Relaxed structures: I4/mmm Pt2Si(101) on I4/mmm TiAl3(101)

9 cells of Pt2Si(101) on 7 of TiAl3(101), with [12-1] along [15-1]; the film is strained by +0.1% and −1.2% in the plane and +0.8% along its normal. The learned potential PET-MAD placed the film on the substrate, for up to three pairs of terminations. DFT then relaxed up to 6 Å on each side of the interface, with the rest of the substrate held and the rest of the film rigid, and the same atoms of each slab alone.

The strained slab of I4/mmm Pt2Si(101) alone (72 Pt and 36 Si atoms), relaxed in r2SCAN+rVV10:
108
Lattice="-9.5391 4.6806 0 -7.6313 -9.3611 0 0 0 25.6" pbc="T T F"
Pt -6.269 -6.378 7.268
Pt -10.297 -5.857 7.268
Pt -14.324 -5.337 7.268
Pt -3.725 -3.257 7.268
Pt -7.753 -2.737 7.268
Pt -11.78 -2.217 7.268
Pt -1.182 -0.137 7.268
Pt -5.209 0.383 7.268
Pt -9.237 0.903 7.268
Si -8.442 -7.236 7.807
Si -12.47 -6.716 7.807
Si -5.899 -4.115 7.807
Si -9.926 -3.595 7.807
Si -13.954 -3.075 7.807
Si -3.355 -0.995 7.807
Si -7.383 -0.475 7.807
Si -11.41 0.045 7.807
Si -8.866 3.166 7.807
Pt -8.104 -4.991 8.728
Pt -12.131 -4.471 8.728
Pt -16.159 -3.951 8.728
Pt -5.56 -1.871 8.728
Pt -9.588 -1.351 8.728
Pt -13.615 -0.831 8.728
Pt -3.016 1.25 8.728
Pt -7.044 1.77 8.728
Pt -11.071 2.29 8.728
Pt -8.453 -7.254 10.325
Pt -12.48 -6.734 10.325
Pt -5.909 -4.134 10.325
Pt -9.937 -3.614 10.325
Pt -13.964 -3.094 10.325
Pt -3.365 -1.014 10.325
Pt -7.393 -0.493 10.325
Pt -11.421 0.027 10.325
Pt -8.877 3.147 10.325
Si -8.078 -4.995 11.16
Si -12.105 -4.475 11.16
Si -16.133 -3.955 11.16
Si -5.534 -1.874 11.16
Si -9.562 -1.354 11.16
Si -13.589 -0.834 11.16
Si -2.99 1.246 11.16
Si -7.018 1.766 11.16
Si -11.046 2.286 11.16
Pt -6.219 -6.372 11.979
Pt -10.246 -5.852 11.979
Pt -14.274 -5.332 11.979
Pt -3.675 -3.252 11.979
Pt -7.703 -2.732 11.979
Pt -11.73 -2.212 11.979
Pt -1.131 -0.131 11.979
Pt -5.159 0.389 11.979
Pt -9.187 0.909 11.979
Pt -7.957 -4.95 13.625
Pt -11.985 -4.43 13.625
Pt -16.012 -3.91 13.625
Pt -5.413 -1.83 13.625
Pt -9.441 -1.31 13.625
Pt -13.468 -0.79 13.625
Pt -2.869 1.29 13.625
Pt -6.897 1.811 13.625
Pt -10.925 2.331 13.625
Si -6.102 -6.328 14.44
Si -10.13 -5.808 14.44
Si -14.157 -5.288 14.44
Si -3.558 -3.208 14.44
Si -7.586 -2.688 14.44
Si -11.613 -2.168 14.44
Si -1.014 -0.087 14.44
Si -5.042 0.433 14.44
Si -9.07 0.953 14.44
Pt -8.267 -7.185 15.275
Pt -12.295 -6.665 15.275
Pt -5.723 -4.064 15.275
Pt -9.751 -3.544 15.275
Pt -13.778 -3.024 15.275
Pt -3.179 -0.944 15.275
Pt -7.207 -0.424 15.275
Pt -11.235 0.096 15.275
Pt -8.691 3.217 15.275
Pt -6.081 -6.328 16.857
Pt -10.108 -5.808 16.857
Pt -14.136 -5.288 16.857
Pt -3.537 -3.208 16.857
Pt -7.565 -2.687 16.857
Pt -11.592 -2.167 16.857
Pt -0.993 -0.087 16.857
Pt -5.021 0.433 16.857
Pt -9.048 0.953 16.857
Si -8.293 -7.207 17.822
Si -12.32 -6.687 17.822
Si -5.749 -4.087 17.822
Si -9.777 -3.567 17.822
Si -13.804 -3.047 17.822
Si -3.205 -0.966 17.822
Si -7.233 -0.446 17.822
Si -11.261 0.074 17.822
Si -8.717 3.194 17.822
Pt -7.926 -4.946 18.328
Pt -11.954 -4.426 18.328
Pt -15.981 -3.905 18.328
Pt -5.382 -1.825 18.328
Pt -9.41 -1.305 18.328
Pt -13.438 -0.785 18.328
Pt -2.839 1.295 18.328
Pt -6.866 1.815 18.328
Pt -10.894 2.335 18.328

The interface (84 Al, 72 Pt, 36 Si and 28 Ti atoms), relaxed in r2SCAN+rVV10:
220
Lattice="-9.5391 4.6806 0 -7.6313 -9.3611 0 0 0 40.32" pbc="T T F"
Al -7.632 -9.027 7.361
Al -13.356 -4.346 7.361
Al -9.54 -4.346 7.361
Al -5.724 -4.346 7.361
Al -11.448 0.334 7.361
Al -7.632 0.334 7.361
Al -3.817 0.334 7.361
Ti -11.449 -6.204 8.15
Ti -7.633 -6.204 8.15
Ti -13.356 -1.523 8.15
Ti -9.541 -1.524 8.15
Ti -5.725 -1.524 8.15
Ti -1.909 -1.524 8.15
Ti -7.633 3.157 8.15
Al -9.539 -8.14 8.972
Al -15.262 -3.459 8.972
Al -11.447 -3.459 8.972
Al -7.631 -3.459 8.972
Al -3.815 -3.459 8.972
Al -9.539 1.221 8.972
Al -5.723 1.221 8.972
Al -13.355 -5.446 9.906
Al -9.539 -5.446 9.906
Al -5.723 -5.446 9.906
Al -11.447 -0.765 9.906
Al -7.631 -0.765 9.906
Al -3.816 -0.765 9.906
Al -9.539 3.916 9.906
Al -11.449 -7.393 10.744
Al -7.634 -7.393 10.744
Al -13.357 -2.712 10.744
Al -9.541 -2.712 10.744
Al -5.726 -2.712 10.744
Al -11.449 1.968 10.744
Al -7.634 1.968 10.744
Ti -15.263 -4.663 11.624
Ti -11.447 -4.663 11.624
Ti -7.631 -4.663 11.624
Ti -3.816 -4.663 11.624
Ti -9.539 0.017 11.624
Ti -5.724 0.017 11.624
Ti -1.908 0.017 11.624
Al -9.539 -6.617 12.482
Al -5.723 -6.617 12.482
Al -11.447 -1.937 12.482
Al -7.631 -1.937 12.482
Al -3.816 -1.937 12.482
Al -9.539 2.744 12.482
Al -5.723 2.744 12.482
Al -7.631 -8.569 13.353
Al -13.355 -3.888 13.353
Al -9.539 -3.888 13.353
Al -5.723 -3.888 13.353
Al -11.447 0.792 13.353
Al -7.631 0.792 13.353
Al -3.816 0.792 13.353
Al -11.447 -5.84 14.224
Al -7.631 -5.84 14.224
Al -13.355 -1.159 14.224
Al -9.539 -1.159 14.224
Al -5.723 -1.159 14.224
Al -1.908 -1.159 14.224
Al -7.631 3.522 14.224
Ti -9.535 -7.799 15.111
Ti -15.264 -3.117 15.1
Ti -11.449 -3.115 15.091
Ti -7.628 -3.119 15.1
Ti -3.826 -3.112 15.087
Ti -9.54 1.573 15.099
Ti -5.718 1.562 15.11
Al -11.438 -0.376 15.947
Al -13.355 -5.077 15.973
Al -9.53 -5.093 15.964
Al -5.725 -5.088 15.962
Al -7.623 -0.39 15.956
Al -3.813 -0.391 15.986
Al -9.544 4.296 15.977
Al -13.362 -2.369 16.838
Al -9.542 -2.381 16.827
Al -1.913 -2.333 16.843
Al -7.639 2.366 16.842
Al -11.422 -7.029 16.876
Al -7.616 -7.038 16.889
Al -5.727 -2.381 16.859
Al -7.623 -4.351 17.734
Al -15.282 -4.304 17.741
Al -11.427 -4.334 17.706
Al -3.811 -4.329 17.688
Al -9.525 0.404 17.699
Al -5.739 0.4 17.731
Al -1.89 0.396 17.75
Ti -11.444 -1.56 18.449
Ti -13.339 -6.204 18.549
Ti -7.661 -1.583 18.507
Ti -9.499 -6.213 18.637
Ti -5.679 -6.249 18.594
Ti -3.849 -1.577 18.564
Ti -9.523 3.184 18.589
Al -11.417 1.174 19.364
Al -9.583 -3.506 19.48
Al -5.701 -3.502 19.479
Al -13.261 -3.443 19.457
Al -7.738 1.304 19.459
Al -3.756 1.303 19.546
Al -7.617 -8.11 19.741
Al -9.698 -0.851 20.222
Al -2.002 -0.825 20.25
Al -5.941 -0.652 20.254
Al -13.173 -0.771 20.433
Al -11.502 -5.325 20.534
Al -14.978 -5.231 20.473
Al -7.335 -5.352 20.571
Pt -3.68 -2.994 20.988
Pt -7.632 -2.756 20.989
Pt -5.767 2.141 21.024
Pt -11.406 -2.634 21.135
Pt -14.997 -2.656 21.225
Pt -9.375 -6.796 21.267
Pt -3.995 -0.21 21.617
Pt -9.558 3.875 21.643
Pt -8.018 0.116 21.693
Si -7.465 -7.887 22.602
Si -11.433 -7.344 22.619
Si -4.798 -4.543 22.64
Si -8.744 -4.298 22.59
Si -12.984 -3.743 22.608
Si -7.689 2.407 22.598
Si -2.169 -1.855 22.655
Si -10.464 -0.772 22.72
Si -6.367 -1.404 22.781
Pt -10.969 -5.031 23.16
Pt -6.853 -5.639 23.252
Pt -15.064 -4.633 23.324
Pt -12.703 -1.47 23.325
Pt -1.912 0.533 23.382
Pt -9.865 1.507 23.36
Pt -8.571 -2.041 23.501
Pt -5.894 0.923 23.481
Pt -4.389 -2.384 23.555
Pt -7.299 -7.912 25.032
Pt -11.293 -7.367 25.029
Pt -8.738 -4.331 25.044
Pt -12.79 -3.805 25.022
Pt -7.666 2.486 25.044
Pt -4.733 -4.787 25.098
Pt -2.106 -1.693 25.09
Pt -10.261 -0.639 25.123
Pt -6.208 -1.18 25.194
Si -6.881 -5.674 25.848
Si -10.904 -5.129 25.822
Si -14.952 -4.608 25.84
Si -12.414 -1.526 25.826
Si -4.31 -2.547 25.945
Si -8.385 -2.039 25.912
Si -1.804 0.596 25.857
Si -5.809 1.113 25.896
Si -9.811 1.616 25.869
Pt -9.044 -6.522 26.713
Pt -13.071 -6.002 26.713
Pt -6.5 -3.401 26.713
Pt -10.527 -2.881 26.713
Pt -14.555 -2.361 26.713
Pt -3.956 -0.281 26.713
Pt -7.984 0.239 26.713
Pt -12.011 0.759 26.713
Pt -9.468 3.88 26.713
Pt -6.754 -5.62 28.36
Pt -10.782 -5.1 28.36
Pt -14.809 -4.58 28.36
Pt -4.21 -2.5 28.36
Pt -8.238 -1.98 28.36
Pt -12.266 -1.46 28.36
Pt -1.667 0.621 28.36
Pt -5.694 1.141 28.36
Pt -9.722 1.661 28.36
Si -8.927 -6.478 29.175
Si -12.954 -5.958 29.175
Si -6.383 -3.357 29.175
Si -10.411 -2.837 29.175
Si -14.438 -2.317 29.175
Si -3.839 -0.237 29.175
Si -7.867 0.283 29.175
Si -11.894 0.803 29.175
Si -9.351 3.924 29.175
Pt -7.064 -7.854 30.01
Pt -11.092 -7.334 30.01
Pt -4.52 -4.734 30.01
Pt -8.548 -4.214 30.01
Pt -12.576 -3.694 30.01
Pt -1.977 -1.613 30.01
Pt -6.004 -1.093 30.01
Pt -10.032 -0.573 30.01
Pt -7.488 2.547 30.01
Pt -8.905 -6.478 31.592
Pt -12.933 -5.958 31.592
Pt -6.362 -3.357 31.592
Pt -10.389 -2.837 31.592
Pt -14.417 -2.317 31.592
Pt -3.818 -0.237 31.592
Pt -7.846 0.283 31.592
Pt -11.873 0.803 31.592
Pt -9.329 3.924 31.592
Si -7.09 -7.877 32.556
Si -11.118 -7.357 32.556
Si -4.546 -4.757 32.556
Si -8.574 -4.237 32.556
Si -12.601 -3.716 32.556
Si -2.002 -1.636 32.556
Si -6.03 -1.116 32.556
Si -10.058 -0.596 32.556
Si -7.514 2.524 32.556
Pt -6.723 -5.615 33.062
Pt -10.751 -5.095 33.062
Pt -14.778 -4.575 33.062
Pt -4.179 -2.495 33.062
Pt -8.207 -1.975 33.062
Pt -12.235 -1.455 33.062
Pt -1.636 0.625 33.062
Pt -5.663 1.146 33.062
Pt -9.691 1.666 33.062
